Relaxed structures: I4/mmm Bi2O2Se(103) on F-43m VFeSb(110)

2 cells of Bi2O2Se(103) on 3 of VFeSb(110), with [010] along [1-10]; the film is strained by +4.5% and +1.9% in the plane and −2.6% along its normal. The learned potential PET-MAD placed the film on the substrate, for up to three pairs of terminations. DFT then relaxed up to 6 Å on each side of the interface, with the rest of the substrate held and the rest of the film rigid, and the same atoms of each slab alone.

The interface (32 Bi, 33 Fe, 32 O, 33 Sb, 16 Se and 33 V atoms), relaxed in r2SCAN+rVV10:
179
Lattice="4.0576 0 0 0 17.2148 0 0 0 57.6" pbc="T T F"
Sb 4.057 2.68 7.205
Sb 4.057 8.418 7.205
Sb 4.057 14.156 7.205
Fe 2.029 4.205 7.631
V 4.056 5.588 7.629
Fe 2.029 9.943 7.631
V 4.056 11.326 7.629
Fe 2.029 15.681 7.631
V 4.056 17.064 7.629
V 2.029 2.849 9.33
V 2.029 8.587 9.33
V 2.029 14.325 9.33
Fe 4.056 1.352 9.41
Fe 4.056 7.09 9.41
Fe 4.056 12.828 9.41
Sb 2.027 5.712 9.542
Sb 2.027 11.451 9.542
Sb 2.027 17.189 9.542
Sb 4.056 2.826 11.43
Sb 4.056 8.564 11.43
Sb 4.056 14.302 11.43
Fe 2.026 4.268 11.543
V 0.001 5.696 11.526
Fe 2.026 10.006 11.543
V 0.001 11.435 11.526
Fe 2.026 15.744 11.543
V 0.001 17.173 11.526
Sb 2.029 0 13.506
Fe 0 1.435 13.506
V 2.029 2.869 13.506
Sb 2.029 5.738 13.506
Fe 0 7.173 13.506
V 2.029 8.607 13.506
Sb 2.029 11.477 13.506
Fe 0 12.911 13.506
V 2.029 14.346 13.506
V 0 0 15.535
Sb 0 2.869 15.535
Fe 2.029 4.304 15.535
V 0 5.738 15.535
Sb 0 8.607 15.535
Fe 2.029 10.042 15.535
V 0 11.477 15.535
Sb 0 14.346 15.535
Fe 2.029 15.78 15.535
Sb 2.029 0 17.564
Fe 0 1.435 17.564
V 2.029 2.869 17.564
Sb 2.029 5.738 17.564
Fe 0 7.173 17.564
V 2.029 8.607 17.564
Sb 2.029 11.477 17.564
Fe 0 12.911 17.564
V 2.029 14.346 17.564
V 0 0 19.592
Sb 0 2.869 19.592
Fe 2.029 4.304 19.592
V 0 5.738 19.592
Sb 0 8.607 19.592
Fe 2.029 10.042 19.592
V 0 11.477 19.592
Sb 0 14.346 19.592
Fe 2.029 15.78 19.592
Sb 2.029 0 21.621
Fe 0 1.435 21.621
V 2.029 2.869 21.621
Sb 2.029 5.738 21.621
Fe 0 7.173 21.621
V 2.029 8.607 21.621
Sb 2.029 11.477 21.621
Fe 0 12.911 21.621
V 2.029 14.346 21.621
V 0.003 0.005 23.636
Fe 2.054 4.297 23.633
V 0.012 5.74 23.603
Sb 4.035 8.651 23.615
Sb 0.027 2.869 23.659
Fe 2.006 10.08 23.69
V 4.042 11.491 23.676
Sb 4.052 14.337 23.665
Fe 2.024 15.784 23.658
Sb 2.034 0.064 25.632
Sb 2.055 5.765 25.589
Fe 0.016 7.203 25.591
Fe 0.005 1.482 25.721
V 2.096 2.928 25.726
V 1.979 8.606 25.656
Sb 1.996 11.477 25.745
V 2.018 14.378 25.702
Fe 4.029 12.919 25.754
V 0.067 5.748 27.495
Sb 4.045 14.551 27.604
Fe 2.019 15.888 27.625
V 0.003 0.184 27.747
Sb 3.946 8.515 27.715
V 4.01 11.381 27.741
Sb 0.128 2.895 27.794
Fe 2.225 4.515 27.783
Fe 1.93 10.074 27.897
O 1.3 5.884 28.765
O 4.01 12.423 29.187
Se 2.015 0.262 29.428
Bi 1.967 11.634 30.038
Bi 2.519 3.77 30.431
Se 1.83 9.002 30.409
Bi 3.983 6.532 30.687
Bi 1.935 14.985 30.745
O 1.806 5.702 31.526
O 3.954 14.647 31.522
O 3.916 7.045 32.923
O 1.918 15.689 32.88
Bi 1.909 0.934 33.391
Bi 3.936 9.486 33.362
Se 3.945 3.141 33.579
Se 1.891 11.772 33.558
Bi 1.868 6.279 33.737
Bi 3.953 14.922 33.703
O 3.942 17.101 34.144
O 1.89 8.463 34.159
O 1.906 1.142 35.585
O 3.935 9.749 35.585
Bi 1.909 3.399 36.042
Bi 3.938 12.006 36.042
Se 3.931 6.11 36.244
Se 1.902 14.717 36.244
Bi 3.939 0.295 36.442
Bi 1.91 8.902 36.442
O 3.934 2.526 36.904
O 1.905 11.133 36.904
O 1.906 3.874 38.323
O 3.935 12.481 38.323
Bi 1.909 6.131 38.78
Bi 3.938 14.738 38.78
Se 1.902 0.234 38.982
Se 3.931 8.842 38.982
Bi 3.939 3.027 39.18
Bi 1.91 11.634 39.18
O 3.934 5.258 39.642
O 1.905 13.865 39.642
O 1.906 6.606 41.061
O 3.935 15.213 41.061
Bi 3.938 0.256 41.518
Bi 1.909 8.863 41.518
Se 1.902 2.967 41.72
Se 3.931 11.574 41.72
Bi 3.939 5.759 41.918
Bi 1.91 14.367 41.918
O 3.934 7.99 42.38
O 1.905 16.597 42.38
O 3.935 0.731 43.799
O 1.906 9.338 43.799
Bi 3.938 2.988 44.256
Bi 1.909 11.595 44.256
Se 1.902 5.699 44.458
Se 3.931 14.306 44.458
Bi 3.939 8.491 44.656
Bi 1.91 17.099 44.656
O 1.905 2.115 45.118
O 3.934 10.722 45.118
O 3.918 3.498 46.487
O 1.889 12.105 46.487
Bi 3.795 5.668 46.903
Bi 1.766 14.275 46.903
Se 2.113 8.416 47.222
Se 0.084 17.024 47.222
Bi 1.771 2.61 47.522
Bi 3.8 11.218 47.522
O 1.84 4.886 47.853
O 3.869 13.493 47.853
O 3.814 6.094 49.263
O 1.785 14.701 49.263
Se 3.964 2.61 49.747
Bi 3.466 8.34 49.687
Se 1.935 11.217 49.747
Bi 1.437 16.947 49.687
Bi 1.739 5.294 50.022
Bi 3.768 13.902 50.022
O 1.762 7.427 50.52
O 3.79 16.035 50.52

The strained slab of I4/mmm Bi2O2Se(103) alone (32 Bi, 32 O and 16 Se atoms), relaxed in r2SCAN+rVV10:
80
Lattice="4.0576 0 0 0 17.2148 0 0 0 33.6" pbc="T T F"
O 3.77 4.466 6.614
O 2.039 13.073 6.615
Bi 3.754 6.625 7.13
Bi 2.056 15.232 7.13
Se 0.023 0.554 7.377
Bi 1.429 3.581 7.427
Se 1.728 9.161 7.377
Bi 0.321 12.187 7.427
O 1.745 5.771 7.89
O 0.007 14.377 7.89
O 3.826 6.97 9.299
O 1.984 15.576 9.299
Bi 1.85 0.666 9.63
Bi 3.963 9.274 9.631
Se 0.107 3.39 9.895
Se 1.642 11.998 9.895
Bi 1.74 6.213 10.229
Bi 0.016 14.821 10.23
O 1.785 8.362 10.656
O 4.024 16.97 10.656
O 1.89 1.138 12.036
O 3.919 9.745 12.036
Bi 1.894 3.395 12.493
Bi 3.922 12.002 12.493
Se 3.915 6.106 12.695
Se 1.886 14.713 12.695
Bi 3.923 0.291 12.893
Bi 1.894 8.898 12.893
O 3.919 2.522 13.355
O 1.89 11.129 13.355
O 1.89 3.87 14.774
O 3.919 12.477 14.774
Bi 1.894 6.127 15.231
Bi 3.922 14.734 15.231
Se 1.886 0.23 15.433
Se 3.915 8.838 15.433
Bi 3.923 3.023 15.631
Bi 1.894 11.63 15.631
O 3.919 5.254 16.093
O 1.89 13.861 16.093
O 1.89 6.602 17.512
O 3.919 15.209 17.512
Bi 3.922 0.252 17.969
Bi 1.894 8.859 17.969
Se 1.886 2.963 18.171
Se 3.915 11.57 18.171
Bi 3.923 5.755 18.369
Bi 1.894 14.362 18.369
O 3.919 7.986 18.831
O 1.89 16.593 18.831
O 3.919 0.727 20.25
O 1.89 9.334 20.25
Bi 3.922 2.984 20.707
Bi 1.894 11.591 20.707
Se 1.886 5.695 20.909
Se 3.915 14.302 20.909
Bi 3.923 8.487 21.107
Bi 1.894 17.095 21.107
O 1.89 2.111 21.569
O 3.919 10.718 21.569
O 3.903 3.494 22.938
O 1.874 12.101 22.938
Bi 3.779 5.664 23.354
Bi 1.75 14.271 23.354
Se 2.098 8.412 23.673
Se 0.069 17.02 23.673
Bi 1.756 2.606 23.973
Bi 3.785 11.214 23.973
O 1.824 4.881 24.304
O 3.853 13.489 24.304
O 3.798 6.09 25.714
O 1.769 14.697 25.714
Bi 3.45 8.336 26.138
Bi 1.422 16.943 26.138
Se 3.949 2.606 26.198
Se 1.92 11.213 26.198
Bi 1.723 5.29 26.473
Bi 3.752 13.897 26.473
O 1.746 7.423 26.971
O 3.775 16.031 26.971
